Relaxed structures from a DFT study of Ru on Ir's site at the 1/2⟨110⟩ edge dislocation in Ir (Fm-3m)

They can include metastable forms and reference structures, such as a clean host or a free molecule. Learned potentials proposed many of the starting structures, and made any amorphous part.

The defect in the dipole's cell (Ir743Ru), relaxed in PBEsol with the first 504 atoms held:
744
Lattice="42.242 0 0 0.0701 26.5451 2.3458 0 0 9.383" pbc="T T T"
Ir 19.674 1.133 0.743
Ir 2.668 1.22 0.73
Ir 16.853 1.278 0.72
Ir 5.489 1.352 0.706
Ir 8.315 1.439 0.677
Ir 11.181 1.449 0.669
Ir 14.026 1.4 0.69
Ir 28.224 7.383 0.734
Ir 30.926 7.353 0.733
Ir 33.63 7.372 0.733
Ir 36.332 7.435 0.734
Ir 25.526 7.457 0.736
Ir 39.026 7.532 0.736
Ir 22.84 7.565 0.741
Ir 41.702 7.654 0.747
Ir 25.286 0.861 0.784
Ir 22.484 0.992 0.763
Ir 39.303 0.955 0.769
Ir 42.103 1.085 0.75
Ir 20.177 7.7 0.76
Ir 2.107 7.796 0.775
Ir 17.555 7.863 0.803
Ir 4.707 7.96 0.83
Ir 7.276 8.044 0.896
Ir 9.841 8.022 0.949
Ir 12.414 8.031 0.931
Ir 14.977 8.009 0.867
Ir 6.8 3.602 1.431
Ir 9.733 3.622 1.377
Ir 12.665 3.618 1.392
Ir 26.747 3.003 1.547
Ir 23.969 3.109 1.533
Ir 37.836 3.08 1.538
Ir 21.181 3.238 1.515
Ir 40.616 3.198 1.523
Ir 1.162 3.329 1.503
Ir 18.383 3.382 1.49
Ir 3.962 3.468 1.474
Ir 15.565 3.534 1.456
Ir 24.257 9.728 1.515
Ir 40.283 9.813 1.522
Ir 0.686 9.95 1.541
Ir 21.604 9.854 1.529
Ir 29.52 2.937 1.554
Ir 32.292 2.931 1.555
Ir 35.063 2.984 1.55
Ir 18.97 10.005 1.554
Ir 3.313 10.1 1.57
Ir 5.931 10.223 1.606
Ir 13.737 10.248 1.623
Ir 16.351 10.158 1.589
Ir 8.541 10.271 1.633
Ir 11.137 10.272 1.638
Ir 19.172 16.71 1.567
Ir 3.149 16.787 1.577
Ir 16.514 16.827 1.579
Ir 5.818 16.881 1.584
Ir 8.494 16.936 1.588
Ir 11.169 16.945 1.59
Ir 13.844 16.908 1.586
Ir 8.284 5.759 2.011
Ir 11.192 5.761 1.983
Ir 14.15 5.728 2.069
Ir 17.116 5.632 2.23
Ir 5.264 5.703 2.182
Ir 30.916 5.138 2.314
Ir 25.435 5.249 2.306
Ir 28.178 5.171 2.312
Ir 33.652 5.159 2.313
Ir 36.393 5.227 2.308
Ir 39.138 5.327 2.3
Ir 22.684 5.359 2.296
Ir 41.892 5.447 2.288
Ir 19.923 5.49 2.277
Ir 2.424 5.579 2.26
Ir 22.99 12.017 2.301
Ir 41.544 12.115 2.315
Ir 20.355 12.164 2.323
Ir 1.937 12.261 2.339
Ir 20.597 18.867 2.339
Ir 21.048 25.434 2.341
Ir 40.864 25.39 2.347
Ir 1.424 25.523 2.329
Ir 4.221 25.648 2.309
Ir 18.241 25.573 2.321
Ir 7.017 25.749 2.291
Ir 15.44 25.696 2.301
Ir 9.823 25.798 2.282
Ir 12.638 25.779 2.285
Ir 17.726 12.317 2.352
Ir 4.569 12.395 2.368
Ir 15.094 12.433 2.383
Ir 7.204 12.476 2.398
Ir 9.835 12.503 2.415
Ir 12.462 12.49 2.409
Ir 1.739 18.95 2.353
Ir 17.926 18.993 2.353
Ir 4.428 19.056 2.357
Ir 7.128 19.131 2.358
Ir 15.235 19.091 2.356
Ir 9.832 19.166 2.358
Ir 12.534 19.152 2.358
Ir 6.901 1.404 3.036
Ir 12.611 1.437 3.022
Ir 9.741 1.451 3.015
Ir 23.885 0.924 3.119
Ir 40.702 1.019 3.105
Ir 21.08 1.062 3.099
Ir 1.263 1.153 3.086
Ir 18.266 1.205 3.077
Ir 4.078 1.289 3.065
Ir 15.44 1.345 3.052
Ir 26.874 7.415 3.08
Ir 29.575 7.362 3.079
Ir 32.278 7.357 3.079
Ir 34.981 7.399 3.079
Ir 24.181 7.507 3.083
Ir 37.68 7.48 3.08
Ir 21.505 7.63 3.094
Ir 40.367 7.59 3.086
Ir 0.788 7.722 3.104
Ir 18.86 7.777 3.123
Ir 3.413 7.877 3.145
Ir 21.742 14.33 3.109
Ir 0.554 14.429 3.126
Ir 19.109 14.479 3.132
Ir 3.196 14.561 3.144
Ir 16.465 14.604 3.149
Ir 19.435 21.139 3.143
Ir 2.979 21.211 3.135
Ir 5.723 21.307 3.128
Ir 13.938 21.339 3.125
Ir 16.682 21.254 3.132
Ir 8.463 21.368 3.123
Ir 11.2 21.38 3.123
Ir 16.264 7.949 3.179
Ir 5.994 8.019 3.209
Ir 13.695 8.034 3.247
Ir 5.849 14.661 3.157
Ir 8.505 14.715 3.168
Ir 11.159 14.723 3.171
Ir 13.813 14.687 3.163
Ir 8.557 8.041 3.273
Ir 11.129 8.018 3.297
Ir 8.262 3.624 3.741
Ir 11.193 3.619 3.722
Ir 19.783 3.308 3.849
Ir 2.56 3.398 3.836
Ir 5.374 3.54 3.803
Ir 16.979 3.456 3.82
Ir 14.134 3.597 3.773
Ir 30.906 2.926 3.9
Ir 28.134 2.964 3.897
Ir 33.677 2.951 3.899
Ir 36.449 3.028 3.89
Ir 25.36 3.052 3.886
Ir 39.225 3.137 3.877
Ir 22.576 3.172 3.871
Ir 42.009 3.262 3.859
Ir 25.59 9.676 3.856
Ir 22.928 9.787 3.867
Ir 38.954 9.752 3.861
Ir 20.285 9.927 3.886
Ir 41.608 9.879 3.876
Ir 2.001 10.024 3.9
Ir 17.659 10.085 3.916
Ir 4.623 10.17 3.934
Ir 20.495 16.641 3.904
Ir 1.818 16.728 3.917
Ir 4.482 16.838 3.927
Ir 17.845 16.773 3.92
Ir 7.156 16.914 3.933
Ir 9.832 16.946 3.935
Ir 12.507 16.933 3.934
Ir 15.18 16.873 3.929
Ir 1.507 23.342 3.911
Ir 20.944 23.258 3.926
Ir 18.154 23.39 3.906
Ir 4.286 23.459 3.897
Ir 7.058 23.548 3.886
Ir 15.374 23.501 3.892
Ir 9.83 23.593 3.882
Ir 12.601 23.575 3.884
Ir 15.043 10.213 3.953
Ir 7.238 10.257 3.968
Ir 9.84 10.274 3.984
Ir 12.435 10.265 3.979
Ir 9.744 5.763 4.33
Ir 6.777 5.737 4.43
Ir 12.648 5.752 4.35
Ir 15.676 5.691 4.517
Ir 24.061 5.301 4.647
Ir 37.765 5.274 4.65
Ir 21.305 5.423 4.634
Ir 40.514 5.385 4.641
Ir 1.031 5.513 4.623
Ir 3.833 5.646 4.58
Ir 18.526 5.561 4.604
Ir 5.619 25.703 4.646
Ir 14.04 25.745 4.637
Ir 8.418 25.781 4.63
Ir 11.232 25.798 4.628
Ir 29.547 5.148 4.66
Ir 32.284 5.142 4.66
Ir 26.807 5.205 4.655
Ir 35.022 5.188 4.657
Ir 21.671 12.089 4.657
Ir 0.62 12.187 4.672
Ir 19.04 12.241 4.683
Ir 3.253 12.332 4.699
Ir 5.886 12.443 4.729
Ir 16.41 12.382 4.713
Ir 13.778 12.468 4.744
Ir 19.265 18.933 4.693
Ir 3.081 19.006 4.701
Ir 16.582 19.046 4.701
Ir 5.777 19.098 4.703
Ir 13.885 19.127 4.703
Ir 8.48 19.154 4.704
Ir 11.183 19.165 4.704
Ir 22.454 25.363 4.698
Ir 19.644 25.504 4.677
Ir 42.266 25.457 4.684
Ir 2.823 25.587 4.665
Ir 16.84 25.638 4.656
Ir 8.52 12.495 4.755
Ir 11.148 12.501 4.761
Ir 19.675 1.132 5.434
Ir 42.103 1.085 5.442
Ir 2.668 1.22 5.422
Ir 16.853 1.279 5.411
Ir 5.489 1.353 5.398
Ir 8.315 1.439 5.369
Ir 11.181 1.449 5.36
Ir 14.027 1.4 5.381
Ir 28.224 7.383 5.425
Ir 30.926 7.353 5.424
Ir 33.63 7.372 5.425
Ir 36.332 7.435 5.425
Ir 25.526 7.457 5.427
Ir 39.026 7.532 5.428
Ir 22.84 7.565 5.433
Ir 41.702 7.653 5.439
Ir 25.286 0.861 5.475
Ir 22.484 0.992 5.455
Ir 39.303 0.955 5.46
Ir 20.177 7.7 5.451
Ir 2.107 7.796 5.467
Ir 17.555 7.863 5.494
Ir 4.706 7.96 5.521
Ir 20.427 14.406 5.467
Ir 1.874 14.498 5.481
Ir 17.789 14.546 5.487
Ir 4.521 14.617 5.497
Ir 7.177 14.694 5.509
Ir 9.832 14.725 5.517
Ir 12.485 14.711 5.514
Ir 15.139 14.652 5.502
Ir 20.814 21.075 5.497
Ir 1.604 21.155 5.486
Ir 18.057 21.2 5.483
Ir 4.352 21.263 5.477
Ir 7.094 21.343 5.471
Ir 15.309 21.3 5.474
Ir 9.832 21.38 5.468
Ir 12.568 21.366 5.469
Ir 7.276 8.044 5.588
Ir 9.841 8.022 5.641
Ir 12.414 8.031 5.622
Ir 14.977 8.009 5.559
Ir 15.564 3.534 6.148
Ir 6.8 3.602 6.122
Ir 9.733 3.622 6.068
Ir 12.665 3.618 6.084
Ir 29.52 2.937 6.245
Ir 32.292 2.931 6.246
Ir 26.747 3.003 6.238
Ir 35.063 2.984 6.241
Ir 23.969 3.109 6.225
Ir 37.836 3.08 6.229
Ir 21.181 3.238 6.207
Ir 40.616 3.198 6.214
Ir 1.162 3.329 6.194
Ir 18.384 3.381 6.181
Ir 3.962 3.468 6.166
Ir 24.257 9.728 6.206
Ir 40.283 9.813 6.213
Ir 0.686 9.95 6.232
Ir 21.604 9.854 6.221
Ir 18.97 10.005 6.245
Ir 2.897 23.403 6.249
Ir 16.763 23.449 6.244
Ir 5.673 23.508 6.236
Ir 13.988 23.544 6.232
Ir 8.444 23.577 6.229
Ir 11.215 23.592 6.228
Ir 3.313 10.1 6.262
Ir 5.931 10.223 6.298
Ir 13.737 10.248 6.314
Ir 16.351 10.158 6.28
Ir 8.541 10.271 6.324
Ir 11.137 10.272 6.33
Ir 19.172 16.71 6.259
Ir 3.149 16.787 6.269
Ir 16.514 16.827 6.271
Ir 5.818 16.881 6.276
Ir 8.494 16.936 6.28
Ir 11.169 16.945 6.281
Ir 13.844 16.908 6.277
Ir 22.343 23.187 6.283
Ir 0.115 23.28 6.266
Ir 19.548 23.326 6.261
Ir 8.284 5.759 6.702
Ir 11.192 5.761 6.675
Ir 14.15 5.728 6.76
Ir 17.116 5.632 6.922
Ir 5.264 5.703 6.873
Ir 30.916 5.138 7.006
Ir 25.435 5.249 6.998
Ir 28.178 5.17 7.004
Ir 33.652 5.159 7.005
Ir 36.393 5.227 7
Ir 39.138 5.327 6.992
Ir 22.684 5.359 6.987
Ir 41.892 5.447 6.98
Ir 19.923 5.49 6.968
Ir 2.424 5.579 6.952
Ir 22.99 12.017 6.993
Ir 41.544 12.115 7.006
Ir 20.355 12.164 7.015
Ir 1.936 12.261 7.031
Ir 17.726 12.317 7.043
Ir 20.597 18.867 7.031
Ir 1.739 18.95 7.044
Ir 17.926 18.993 7.044
Ir 4.428 19.056 7.048
Ir 7.128 19.131 7.049
Ir 15.235 19.091 7.048
Ir 9.832 19.166 7.05
Ir 12.534 19.152 7.049
Ir 21.048 25.434 7.033
Ir 40.864 25.39 7.039
Ir 1.424 25.523 7.02
Ir 4.221 25.648 7.001
Ir 18.241 25.573 7.013
Ir 7.017 25.749 6.983
Ir 15.441 25.696 6.992
Ir 9.823 25.798 6.973
Ir 12.638 25.779 6.977
Ir 4.569 12.395 7.059
Ir 15.094 12.433 7.075
Ir 7.204 12.476 7.089
Ir 9.835 12.503 7.106
Ir 12.462 12.49 7.101
Ir 15.44 1.345 7.743
Ir 6.901 1.405 7.728
Ir 12.611 1.437 7.714
Ir 9.741 1.451 7.706
Ir 23.885 0.924 7.811
Ir 40.702 1.019 7.797
Ir 21.08 1.062 7.791
Ir 1.264 1.153 7.778
Ir 18.266 1.205 7.769
Ir 4.078 1.289 7.756
Ir 26.874 7.415 7.772
Ir 29.575 7.362 7.77
Ir 32.278 7.357 7.77
Ir 34.981 7.399 7.771
Ir 24.181 7.507 7.775
Ir 37.68 7.48 7.772
Ir 21.505 7.63 7.786
Ir 40.367 7.59 7.777
Ir 0.788 7.722 7.796
Ir 18.86 7.777 7.815
Ir 3.413 7.877 7.837
Ir 21.742 14.33 7.801
Ir 0.554 14.429 7.817
Ir 19.109 14.479 7.824
Ir 3.196 14.561 7.835
Ir 16.465 14.604 7.841
Ir 5.849 14.661 7.849
Ir 19.435 21.139 7.835
Ir 2.979 21.211 7.827
Ir 5.723 21.307 7.819
Ir 13.938 21.339 7.817
Ir 16.682 21.254 7.824
Ir 8.463 21.368 7.815
Ir 11.2 21.38 7.814
Ir 16.264 7.949 7.87
Ir 5.994 8.019 7.9
Ir 13.695 8.034 7.938
Ir 8.505 14.715 7.86
Ir 11.159 14.723 7.863
Ir 13.813 14.687 7.855
Ir 8.558 8.041 7.964
Ir 11.129 8.018 7.988
Ir 8.262 3.625 8.433
Ir 11.194 3.619 8.413
Ir 19.783 3.308 8.541
Ir 2.56 3.398 8.527
Ir 5.374 3.54 8.494
Ir 16.979 3.456 8.511
Ir 14.134 3.597 8.465
Ir 25.59 9.676 8.547
Ir 30.906 2.926 8.592
Ir 28.134 2.964 8.589
Ir 33.677 2.951 8.591
Ir 36.449 3.028 8.582
Ir 25.359 3.052 8.578
Ir 39.225 3.137 8.568
Ir 22.576 3.172 8.562
Ir 42.009 3.262 8.551
Ir 22.928 9.787 8.558
Ir 38.954 9.752 8.553
Ir 20.285 9.927 8.577
Ir 41.608 9.879 8.567
Ir 2.001 10.024 8.591
Ir 17.659 10.085 8.608
Ir 4.623 10.17 8.625
Ir 15.043 10.213 8.644
Ir 20.495 16.641 8.596
Ir 1.818 16.728 8.609
Ir 4.482 16.838 8.619
Ir 17.845 16.773 8.612
Ir 7.156 16.914 8.624
Ir 9.832 16.946 8.627
Ir 12.507 16.933 8.625
Ir 15.18 16.873 8.62
Ir 1.507 23.342 8.603
Ir 20.944 23.258 8.617
Ir 18.154 23.39 8.598
Ir 4.286 23.459 8.588
Ir 7.058 23.548 8.577
Ir 15.374 23.501 8.583
Ir 9.83 23.593 8.574
Ir 12.601 23.575 8.575
Ir 7.238 10.257 8.659
Ir 9.84 10.274 8.675
Ir 12.435 10.265 8.671
Ir 9.744 5.764 9.022
Ir 12.648 5.752 9.041
Ir 6.776 5.737 9.122
Ir 15.676 5.691 9.209
Ir 26.807 5.205 9.347
Ir 35.022 5.188 9.348
Ir 24.061 5.301 9.339
Ir 37.765 5.274 9.342
Ir 21.305 5.423 9.326
Ir 40.515 5.385 9.332
Ir 1.031 5.513 9.315
Ir 3.833 5.646 9.271
Ir 18.526 5.561 9.295
Ir 21.671 12.089 9.349
Ir 16.84 25.638 9.348
Ir 5.619 25.703 9.337
Ir 14.04 25.745 9.329
Ir 8.418 25.781 9.322
Ir 11.232 25.798 9.319
Ir 29.547 5.148 9.351
Ir 32.284 5.142 9.352
Ir 0.62 12.187 9.363
Ir 19.04 12.241 9.374
Ir 3.253 12.332 9.39
Ir 5.886 12.443 9.421
Ir 16.41 12.382 9.404
Ir 8.52 12.495 9.446
Ir 13.777 12.468 9.436
Ir 19.265 18.933 9.385
Ir 3.081 19.006 9.393
Ir 16.582 19.046 9.392
Ir 5.777 19.098 9.395
Ir 13.885 19.127 9.395
Ir 8.48 19.154 9.395
Ir 11.183 19.165 9.395
Ir 22.454 25.363 9.389
Ir 19.644 25.504 9.369
Ir 42.266 25.457 9.375
Ir 2.823 25.587 9.356
Ir 11.148 12.501 9.452
Ir 20.427 14.406 10.159
Ir 1.874 14.498 10.172
Ir 17.789 14.546 10.179
Ir 4.521 14.617 10.188
Ir 7.177 14.694 10.201
Ir 9.832 14.725 10.209
Ir 12.485 14.711 10.206
Ir 15.139 14.652 10.194
Ir 20.814 21.075 10.189
Ir 1.604 21.155 10.178
Ir 18.057 21.2 10.175
Ir 4.352 21.263 10.168
Ir 7.094 21.343 10.162
Ir 15.309 21.3 10.166
Ir 9.832 21.38 10.16
Ir 12.568 21.366 10.161
Ir 2.897 23.403 10.941
Ir 16.763 23.449 10.936
Ir 5.673 23.508 10.928
Ir 13.988 23.544 10.924
Ir 8.444 23.577 10.92
Ir 11.215 23.592 10.92
Ir 22.343 23.187 10.975
Ir 0.115 23.28 10.957
Ir 19.548 23.326 10.952
Ir 30.897 0.719 0.811
Ir 33.708 0.747 0.806
Ir 28.086 0.762 0.803
Ir 36.506 0.833 0.788
Ir 32.252 16.267 1.442
Ir 26.924 9.634 1.506
Ir 29.598 9.582 1.502
Ir 32.273 9.576 1.501
Ir 34.949 9.616 1.504
Ir 37.621 9.698 1.51
Ir 27.053 16.294 1.477
Ir 29.66 16.257 1.453
Ir 34.856 16.276 1.471
Ir 24.437 16.408 1.514
Ir 37.472 16.372 1.507
Ir 40.096 16.521 1.541
Ir 21.813 16.567 1.546
Ir 0.492 16.664 1.564
Ir 30.964 18.511 2.124
Ir 25.825 18.547 2.246
Ir 28.392 18.485 2.177
Ir 33.529 18.482 2.161
Ir 36.095 18.516 2.239
Ir 28.289 11.824 2.271
Ir 30.943 11.796 2.264
Ir 33.596 11.812 2.269
Ir 25.636 11.898 2.285
Ir 36.252 11.873 2.281
Ir 38.903 11.98 2.295
Ir 23.236 18.714 2.306
Ir 38.681 18.671 2.3
Ir 41.313 18.822 2.337
Ir 29.519 25.078 2.42
Ir 32.396 25.07 2.42
Ir 35.227 25.128 2.396
Ir 26.691 25.154 2.391
Ir 23.864 25.29 2.363
Ir 38.051 25.253 2.368
Ir 29.636 14.027 3.024
Ir 32.262 14.018 3.024
Ir 27.004 14.074 3.047
Ir 34.893 14.056 3.041
Ir 26.685 0.806 3.14
Ir 35.108 0.784 3.144
Ir 37.904 0.891 3.124
Ir 37.529 14.144 3.073
Ir 24.372 14.179 3.08
Ir 40.161 14.284 3.102
Ir 0.226 21.094 3.146
Ir 29.489 0.733 3.154
Ir 32.304 0.726 3.156
Ir 36.874 20.832 3.238
Ir 25.016 20.865 3.222
Ir 22.2 21.006 3.165
Ir 39.7 20.963 3.17
Ir 28.023 20.781 3.401
Ir 33.866 20.764 3.412
Ir 30.944 20.756 3.459
Ir 28.261 9.602 3.85
Ir 30.935 9.574 3.846
Ir 33.611 9.59 3.848
Ir 25.745 16.341 3.841
Ir 28.358 16.266 3.808
Ir 30.956 16.251 3.794
Ir 33.552 16.256 3.802
Ir 36.164 16.313 3.834
Ir 36.286 9.652 3.853
Ir 38.783 16.445 3.871
Ir 23.127 16.488 3.877
Ir 41.413 16.594 3.9
Ir 40.962 23.214 3.93
Ir 35.332 22.933 3.998
Ir 26.571 22.96 3.989
Ir 23.743 23.113 3.952
Ir 38.164 23.074 3.958
Ir 29.489 22.903 4.056
Ir 32.411 22.896 4.056
Ir 29.671 18.499 4.493
Ir 32.248 18.494 4.488
Ir 29.616 11.805 4.612
Ir 32.269 11.797 4.612
Ir 34.925 11.836 4.62
Ir 26.962 11.855 4.623
Ir 37.579 11.92 4.633
Ir 24.311 11.953 4.638
Ir 27.109 18.498 4.557
Ir 34.814 18.481 4.551
Ir 24.535 18.625 4.624
Ir 37.385 18.585 4.616
Ir 40.225 12.045 4.65
Ir 39.991 18.75 4.668
Ir 21.922 18.795 4.671
Ir 0.402 18.888 4.692
Ir 25.277 25.217 4.721
Ir 36.639 25.185 4.726
Ir 39.459 25.322 4.703
Ir 28.103 25.105 4.753
Ir 30.959 25.071 4.77
Ir 33.815 25.088 4.757
Ir 28.321 14.044 5.379
Ir 30.949 14.02 5.367
Ir 33.578 14.031 5.375
Ir 25.688 14.119 5.41
Ir 36.212 14.091 5.403
Ir 38.845 14.211 5.433
Ir 23.057 14.252 5.441
Ir 30.896 0.721 5.503
Ir 33.708 0.748 5.497
Ir 28.086 0.762 5.494
Ir 36.505 0.833 5.48
Ir 41.478 14.357 5.46
Ir 23.602 20.934 5.532
Ir 38.296 20.895 5.538
Ir 41.089 21.03 5.501
Ir 26.487 20.814 5.645
Ir 35.376 20.792 5.677
Ir 29.505 20.763 5.794
Ir 32.395 20.754 5.794
Ir 32.253 16.248 6.142
Ir 29.659 16.253 6.146
Ir 26.925 9.635 6.199
Ir 29.598 9.582 6.193
Ir 32.273 9.577 6.192
Ir 34.949 9.616 6.196
Ir 37.621 9.699 6.203
Ir 27.053 16.294 6.169
Ir 34.857 16.272 6.164
Ir 24.437 16.408 6.205
Ir 37.473 16.372 6.199
Ir 40.096 16.521 6.233
Ir 21.813 16.567 6.238
Ir 0.492 16.664 6.255
Ir 25.151 23.037 6.314
Ir 36.753 23 6.321
Ir 39.564 23.145 6.288
Ir 28.013 22.91 6.37
Ir 30.956 22.902 6.407
Ir 33.878 22.897 6.381
Ir 30.964 18.497 6.833
Ir 25.826 18.547 6.938
Ir 28.393 18.486 6.868
Ir 33.53 18.47 6.869
Ir 36.095 18.518 6.929
Ir 28.289 11.824 6.963
Ir 30.943 11.797 6.957
Ir 33.596 11.812 6.961
Ir 25.635 11.898 6.977
Ir 36.253 11.873 6.973
Ir 38.904 11.979 6.987
Ir 23.236 18.715 6.997
Ir 38.68 18.671 6.991
Ir 41.313 18.821 7.028
Ir 29.523 25.077 7.11
Ir 32.394 25.072 7.114
Ir 35.227 25.128 7.087
Ir 26.69 25.154 7.082
Ir 23.864 25.29 7.055
Ir 38.05 25.252 7.06
Ir 29.635 14.023 7.716
Ir 32.263 14.024 7.715
Ir 27.004 14.075 7.739
Ir 34.896 14.051 7.733
Ir 29.489 0.734 7.846
Ir 32.305 0.726 7.847
Ir 26.685 0.805 7.831
Ir 35.107 0.784 7.835
Ir 37.903 0.891 7.815
Ir 37.529 14.145 7.764
Ir 24.372 14.179 7.771
Ir 40.161 14.284 7.793
Ir 0.225 21.094 7.838
Ir 36.883 20.831 7.924
Ir 25.014 20.864 7.912
Ir 22.2 21.006 7.857
Ir 39.701 20.964 7.862
Ir 28.023 20.782 8.091
Ir 33.834 20.753 8.119
Ir 30.952 20.745 8.151
Ir 28.261 9.602 8.542
Ir 30.936 9.574 8.538
Ir 33.611 9.591 8.54
Ir 36.285 9.653 8.545
Ir 25.746 16.341 8.532
Ir 28.359 16.266 8.499
Ir 30.96 16.263 8.49
Ir 33.548 16.266 8.498
Ir 36.163 16.313 8.526
Ir 38.782 16.445 8.562
Ir 23.127 16.488 8.569
Ir 41.413 16.594 8.591
Ir 23.743 23.113 8.644
Ir 38.164 23.074 8.649
Ir 40.961 23.214 8.622
Ir 29.496 22.901 8.747
Ir 35.328 22.927 8.688
Ir 26.569 22.96 8.68
Ir 32.4 22.899 8.753
Ir 27.112 18.499 9.249
Ir 29.684 18.497 9.183
Ru 32.253 18.501 9.176
Ir 34.804 18.48 9.238
Ir 29.617 11.805 9.304
Ir 32.269 11.8 9.303
Ir 34.924 11.837 9.313
Ir 26.962 11.855 9.315
Ir 37.579 11.921 9.325
Ir 24.311 11.953 9.33
Ir 40.225 12.044 9.342
Ir 24.537 18.625 9.315
Ir 37.383 18.586 9.309
Ir 39.99 18.749 9.359
Ir 21.923 18.795 9.363
Ir 0.4 18.888 9.384
Ir 28.103 25.104 9.444
Ir 33.816 25.088 9.448
Ir 25.277 25.217 9.413
Ir 36.638 25.184 9.417
Ir 39.459 25.322 9.395
Ir 30.955 25.073 9.464
Ir 28.322 14.045 10.071
Ir 30.95 14.024 10.057
Ir 33.577 14.035 10.067
Ir 25.688 14.119 10.101
Ir 36.211 14.093 10.094
Ir 38.845 14.211 10.125
Ir 23.057 14.252 10.132
Ir 41.478 14.357 10.152
Ir 23.603 20.934 10.224
Ir 38.294 20.896 10.232
Ir 41.088 21.03 10.192
Ir 26.486 20.814 10.336
Ir 35.394 20.788 10.356
Ir 32.382 20.743 10.495
Ir 29.5 20.761 10.481
Ir 25.151 23.037 11.006
Ir 36.754 23.002 11.011
Ir 39.564 23.145 10.98
Ir 28.012 22.91 11.059
Ir 30.948 22.902 11.101
Ir 33.885 22.893 11.066
